Relaxed structures: In(101) on HfN(001) (rock salt structure)

The metal film is strained to fit the substrate, and the learned potential PET-MAD placed it. DFT then relaxed the substrate's upper half and the film's two nearest planes, with the rest of the film rigid.

The strained film alone (48 In atoms), relaxed in r2SCAN+rVV10:
48
Lattice="3.1926 9.5779 0 -9.5779 6.3852 0 0 0 28.8964" pbc="T T F"
In -4.501 3.244 15.238
In -1.31 4.042 15.241
In -6.63 5.641 15.228
In -3.442 6.44 15.229
In -0.239 7.235 15.237
In -8.763 8.029 15.244
In -5.563 8.835 15.235
In -2.368 9.63 15.229
In 0.826 10.433 15.243
In -7.696 11.216 15.248
In -4.498 12.025 15.246
In -6.627 14.413 15.243
In -0.987 2.007 17.931
In -3.112 4.401 17.93
In 0.079 5.195 17.933
In -8.434 5.996 17.927
In -5.237 6.791 17.924
In -2.048 7.596 17.931
In 1.144 8.394 17.931
In -7.372 9.188 17.926
In -4.178 9.991 17.927
In -0.985 10.791 17.93
In -6.309 12.379 17.933
In -3.116 13.18 17.931
In -2.854 2.528 20.502
In 0.339 3.326 20.502
In -4.982 4.922 20.502
In -1.789 5.72 20.502
In 1.403 6.518 20.502
In -7.11 7.316 20.502
In -3.918 8.115 20.502
In -0.725 8.913 20.502
In 2.467 9.711 20.502
In -6.046 10.509 20.502
In -2.854 11.307 20.502
In -4.982 13.702 20.502
In -1.572 3.729 23.201
In -6.894 5.325 23.201
In -3.701 6.123 23.201
In -0.508 6.921 23.201
In -9.022 7.719 23.201
In -5.829 8.518 23.201
In -2.637 9.316 23.201
In 0.556 10.114 23.201
In -7.958 10.912 23.201
In -4.765 11.71 23.201
In -1.572 12.508 23.201
In -6.894 14.105 23.201

The substrate's slab alone (44 Hf and 44 N atoms), relaxed in r2SCAN+rVV10:
88
Lattice="3.1926 9.5779 0 -9.5779 6.3852 0 0 0 28.8964" pbc="T T F"
N -1.596 1.596 5.5
N -4.789 4.788 5.5
N -1.596 4.788 5.5
N 1.596 4.788 5.5
N -7.982 7.981 5.5
N -4.789 7.981 5.5
N -1.596 7.981 5.5
N 1.596 7.981 5.5
N -4.789 11.174 5.5
N -1.596 11.174 5.5
N -4.789 14.366 5.5
Hf 0 0 5.663
Hf -3.192 3.192 5.663
Hf 0 3.192 5.663
Hf -6.385 6.385 5.663
Hf -3.192 6.385 5.663
Hf 0 6.385 5.663
Hf -6.385 9.578 5.663
Hf -3.193 9.578 5.663
Hf 0 9.578 5.663
Hf -6.385 12.77 5.663
Hf -3.192 12.77 5.663
N 0 0 7.816
Hf -1.596 1.596 7.816
N -3.193 3.193 7.816
N 0 3.193 7.816
Hf -4.789 4.789 7.816
Hf -1.596 4.789 7.816
Hf 1.596 4.789 7.816
N -6.385 6.385 7.816
N -3.193 6.385 7.816
N 0 6.385 7.816
Hf -7.982 7.981 7.816
Hf -4.789 7.982 7.816
Hf -1.596 7.981 7.816
Hf 1.596 7.981 7.816
N -6.385 9.578 7.816
N -3.193 9.578 7.816
N 0 9.578 7.816
Hf -4.789 11.174 7.816
Hf -1.596 11.174 7.816
N -6.385 12.771 7.816
N -3.193 12.771 7.816
Hf -4.789 14.367 7.816
Hf 0 0 10.06
N -1.596 1.596 10.098
Hf -3.193 3.192 10.06
Hf 0 3.192 10.06
N -4.789 4.789 10.098
N -1.596 4.789 10.098
N 1.596 4.789 10.098
Hf -6.385 6.385 10.06
Hf -3.193 6.385 10.06
Hf 0 6.385 10.06
N -7.982 7.981 10.098
N -4.789 7.981 10.098
N -1.596 7.981 10.098
N 1.596 7.981 10.098
Hf -6.385 9.578 10.06
Hf -3.193 9.578 10.06
Hf 0 9.578 10.06
N -4.789 11.174 10.098
N -1.596 11.174 10.098
Hf -6.385 12.77 10.06
Hf -3.193 12.77 10.06
N -4.789 14.367 10.098
Hf -1.596 1.596 12.236
Hf -4.789 4.788 12.236
Hf -1.596 4.788 12.236
Hf 1.597 4.789 12.236
Hf -7.981 7.981 12.236
Hf -4.789 7.981 12.236
Hf -1.596 7.981 12.236
Hf 1.597 7.981 12.236
Hf -4.789 11.174 12.236
Hf -1.596 11.174 12.236
Hf -4.789 14.366 12.236
N 0 0 12.388
N -3.192 3.192 12.388
N 0 3.192 12.388
N -6.385 6.385 12.388
N -3.192 6.385 12.388
N 0 6.385 12.388
N -6.385 9.578 12.388
N -3.193 9.578 12.388
N 0 9.578 12.388
N -6.385 12.77 12.388
N -3.192 12.77 12.388

The strained film alone (48 In atoms), relaxed in r2SCAN+rVV10:
48
Lattice="3.1926 9.5779 0 -9.5779 6.3852 0 0 0 28.8964" pbc="T T F"
In -4.399 3.344 14.757
In -1.206 4.142 14.757
In -6.528 5.738 14.757
In -3.335 6.536 14.757
In -0.142 7.335 14.757
In -8.656 8.133 14.757
In -5.463 8.931 14.757
In -2.271 9.729 14.757
In 0.922 10.527 14.757
In -7.592 11.325 14.757
In -4.399 12.124 14.757
In -6.527 14.518 14.757
In -0.942 2.087 17.484
In -3.071 4.481 17.484
In 0.122 5.279 17.484
In -8.392 6.077 17.484
In -5.199 6.875 17.484
In -2.006 7.674 17.484
In 1.186 8.472 17.484
In -7.328 9.27 17.484
In -4.135 10.068 17.484
In -0.942 10.866 17.484
In -6.263 12.463 17.484
In -3.071 13.261 17.484
In -2.844 2.557 20.082
In 0.349 3.356 20.082
In -4.972 4.952 20.082
In -1.78 5.75 20.082
In 1.413 6.548 20.082
In -7.101 7.346 20.082
In -3.908 8.144 20.082
In -0.715 8.943 20.082
In 2.477 9.741 20.082
In -6.036 10.539 20.082
In -2.844 11.337 20.082
In -4.972 13.732 20.082
In -1.563 3.758 22.781
In -6.884 5.355 22.781
In -3.691 6.153 22.781
In -0.499 6.951 22.781
In -9.012 7.749 22.781
In -5.82 8.547 22.781
In -2.627 9.345 22.781
In 0.566 10.144 22.781
In -7.948 10.942 22.781
In -4.755 11.74 22.781
In -1.563 12.538 22.781
In -6.884 14.134 22.781
